Relaxed structures: Fm-3m Ar(110) on C2/c LuNbO4(010)

4 cells of Ar(110) on 3 of LuNbO4(010), with [1-10] along [102]; the film is strained by +2.6% and −0.3% in the plane and −0.6% along its normal. The learned potential PET-MAD placed the film on the substrate, for up to three pairs of terminations. DFT then relaxed up to 6 Å on each side of the interface, with the rest of the substrate held and the rest of the film rigid, and the same atoms of each slab alone.

The interface (Ar40Lu24Nb24O96), relaxed in r2SCAN+rVV10:
184
Lattice="5.365 5.1506 0 -9.6918 5.1506 0 0 0 56" pbc="T T F"
O -4.888 4.057 7.579
O 0.131 4.057 7.579
O -6.963 6.26 7.576
O -1.944 6.26 7.576
O 3.075 6.26 7.576
O -4.542 9.208 7.579
Lu -3.595 2.579 8.575
Lu 1.424 2.579 8.575
Nb -5.93 5.156 8.607
Nb -0.911 5.156 8.607
Nb 4.108 5.156 8.607
Lu -3.249 7.729 8.575
O -7.148 3.906 9.445
O -2.129 3.906 9.445
O 2.89 3.906 9.445
O -0.031 1.246 9.451
O -4.704 6.397 9.451
O 0.315 6.397 9.451
O -7.267 6.457 10.248
O -2.248 6.457 10.248
O 2.771 6.456 10.248
O -4.585 3.845 10.252
O 0.434 3.845 10.252
O -4.239 8.996 10.252
Nb -8.436 5.152 11.027
Nb -3.418 5.152 11.027
Nb 1.601 5.152 11.027
Lu -1.081 2.576 11.263
Lu -5.754 7.727 11.263
Lu -0.735 7.727 11.263
O 0.046 0.864 12.141
O -7.228 4.286 12.14
O -2.209 4.286 12.14
O 2.81 4.286 12.14
O -4.626 6.015 12.141
O 0.392 6.015 12.141
O -2.38 1.707 12.984
O -4.802 3.443 12.984
O 0.216 3.443 12.984
O -7.053 6.858 12.984
O -2.034 6.858 12.984
O -4.456 8.594 12.984
Lu -5.928 5.151 13.894
Lu -0.909 5.151 13.894
Lu 4.11 5.151 13.894
Nb -3.591 2.575 14.091
Nb 1.428 2.575 14.091
Nb -3.245 7.726 14.091
O 0.281 1.284 14.928
O -2.444 3.866 14.928
O 2.575 3.866 14.928
O -4.392 6.435 14.928
O 0.627 6.435 14.928
O -2.098 9.017 14.928
O -2.229 1.284 15.609
O -4.954 3.867 15.609
O 0.065 3.866 15.609
O -6.901 6.435 15.609
O -1.883 6.435 15.609
O -4.608 9.017 15.609
Nb -1.082 2.575 16.446
Nb -5.755 7.726 16.446
Nb -0.736 7.726 16.446
Lu -8.437 5.151 16.643
Lu -3.418 5.151 16.643
Lu 1.601 5.151 16.643
O 0.13 1.707 17.553
O -2.293 3.443 17.553
O 2.726 3.443 17.553
O -4.543 6.858 17.553
O 0.476 6.858 17.553
O -1.947 8.594 17.553
O -4.716 4.283 18.339
O 0.303 4.283 18.339
O -7.139 6.019 18.339
O -2.12 6.019 18.339
O 2.899 6.018 18.339
O -4.37 9.433 18.339
Lu -3.591 2.575 19.249
Lu 1.428 2.575 19.249
Lu -3.245 7.726 19.249
Nb -5.928 5.151 19.446
Nb -0.909 5.151 19.446
Nb 4.11 5.151 19.446
O -0.108 1.291 20.283
O -7.074 3.86 20.283
O -2.056 3.86 20.283
O 2.963 3.859 20.283
O -4.781 6.442 20.283
O 0.238 6.442 20.283
O -4.565 3.86 20.964
O 0.454 3.859 20.964
O -7.29 6.442 20.964
O -2.271 6.442 20.964
O 2.748 6.442 20.964
O -4.219 9.01 20.964
Nb -8.437 5.151 21.801
Nb -3.418 5.151 21.801
Nb 1.601 5.151 21.801
Lu -1.082 2.575 21.998
Lu -5.755 7.726 21.998
Lu -0.736 7.726 21.998
O 0.043 0.868 22.908
O -7.226 4.283 22.908
O -2.207 4.283 22.908
O 2.812 4.283 22.908
O -4.629 6.019 22.908
O 0.389 6.019 22.908
O -2.37 1.705 23.72
O -4.81 3.45 23.719
O 0.21 3.448 23.719
O -7.043 6.855 23.721
O -2.024 6.857 23.722
O -4.463 8.6 23.721
Lu -5.924 5.154 24.615
Lu -0.905 5.154 24.613
Lu 4.115 5.155 24.614
Nb -3.587 2.582 24.815
Nb 1.431 2.58 24.816
Nb -3.24 7.733 24.819
O 0.273 1.27 25.607
O -2.427 3.891 25.605
O 2.594 3.889 25.604
O -4.403 6.424 25.607
O 0.617 6.423 25.604
O -2.08 9.042 25.61
O -2.287 1.318 26.401
O -4.883 3.847 26.399
O 0.134 3.85 26.395
O -6.961 6.466 26.408
O -1.942 6.468 26.405
O -4.537 9 26.402
Nb -1.078 2.587 27.238
Nb -5.748 7.734 27.241
Nb -0.727 7.733 27.242
Lu -8.432 5.158 27.268
Lu -3.415 5.159 27.259
Lu 1.607 5.158 27.253
O -0.019 1.504 28.257
O -2.124 3.683 28.258
O 2.893 3.683 28.252
O -4.69 6.648 28.261
O 0.328 6.641 28.257
O -1.769 8.831 28.262
Ar -4.23 9.334 30.555
Ar -7.045 6.729 30.777
Ar -4.349 4.139 30.852
Ar 1.978 5.48 31.131
Ar -1.598 6.643 31.119
Ar -0.761 2.937 31.368
Ar -4.434 7.015 33.437
Ar -7.101 4.408 33.485
Ar 4.428 5.481 33.994
Ar 1.749 2.93 34.062
Ar -4.159 2.292 34.403
Ar -1.491 4.895 34.496
Ar -0.491 2.37 36.912
Ar -6.678 3.658 36.912
Ar 2.191 4.946 36.912
Ar -3.996 6.233 36.912
Ar -3.585 3.014 38.732
Ar -0.902 5.59 38.732
Ar -7.089 6.877 38.732
Ar -4.407 9.453 38.732
Ar -0.491 2.37 40.551
Ar -6.678 3.658 40.551
Ar 2.191 4.946 40.551
Ar -3.996 6.233 40.551
Ar -3.585 3.014 42.37
Ar -0.902 5.59 42.37
Ar -7.089 6.877 42.37
Ar -4.407 9.453 42.37
Ar -0.495 2.365 44.341
Ar -6.682 3.653 44.341
Ar 2.188 4.94 44.341
Ar -3.999 6.228 44.341
Ar -3.588 3.013 46.25
Ar -0.905 5.588 46.25
Ar -7.092 6.876 46.25
Ar -4.41 9.451 46.25
Ar -0.487 2.385 48.133
Ar -6.674 3.672 48.133
Ar 2.196 4.96 48.133
Ar -3.991 6.248 48.133

The strained slab of Fm-3m Ar(110) alone (Ar40), relaxed in r2SCAN+rVV10:
40
Lattice="5.365 5.1506 0 -9.6918 5.1506 0 0 0 30.72" pbc="T T F"
Ar -6.672 6.876 6.604
Ar -3.983 9.452 6.605
Ar -4.087 3.985 7.127
Ar -1.411 6.557 7.13
Ar -0.535 2.813 7.339
Ar 2.145 5.398 7.342
Ar -6.959 4.489 9.432
Ar -4.267 7.073 9.436
Ar 1.918 2.876 10.048
Ar 4.597 5.453 10.04
Ar -1.978 4.401 10.316
Ar 0.7 6.975 10.323
Ar -0.357 2.481 12.895
Ar -6.544 3.768 12.895
Ar 2.325 5.056 12.895
Ar -3.862 6.344 12.895
Ar -3.451 3.125 14.714
Ar -0.768 5.7 14.714
Ar -6.955 6.988 14.714
Ar -4.273 9.563 14.714
Ar -0.357 2.481 16.534
Ar -6.544 3.768 16.534
Ar 2.325 5.056 16.534
Ar -3.862 6.344 16.534
Ar -3.451 3.125 18.353
Ar -0.768 5.7 18.353
Ar -6.955 6.988 18.353
Ar -4.273 9.563 18.353
Ar -0.36 2.475 20.323
Ar -6.547 3.763 20.323
Ar 2.322 5.051 20.323
Ar -3.865 6.338 20.323
Ar -3.453 3.123 22.233
Ar -0.771 5.698 22.233
Ar -6.958 6.986 22.233
Ar -4.276 9.561 22.233
Ar -0.352 2.495 24.116
Ar -6.539 3.783 24.116
Ar 2.33 5.07 24.116
Ar -3.857 6.358 24.116
